Relaxed crystal structures

MgCdO2 (P3m1), relaxed in r2SCAN:
{"group": "P3m1", "cell": {"a": 3.394, "c": 5.614}, "sites": [["Mg", "1a", 0, 0, 0], ["Cd", "1b", "1/3", "2/3", 0.491], ["O", "1a", 0, 0, 0.6533], ["O", "1b", "1/3", "2/3", 0.0987]]}

SrZn4O5 (P63mc), relaxed in r2SCAN:
{"group": "P6_3mc", "cell": {"a": 3.355, "c": 27.391}, "sites": [["Sr", "2b", "1/3", "2/3", 0], ["Zn", "2b", "1/3", "2/3", 0.6118], ["Zn", "2b", "1/3", "2/3", 0.2039], ["Zn", "2b", "1/3", "2/3", 0.7962], ["Zn", "2b", "1/3", "2/3", 0.3881], ["O", "2b", "1/3", "2/3", 0.5406], ["O", "2b", "1/3", "2/3", 0.1321], ["O", "2b", "1/3", "2/3", 0.7243], ["O", "2b", "1/3", "2/3", 0.3165], ["O", "2b", "1/3", "2/3", 0.91]]}
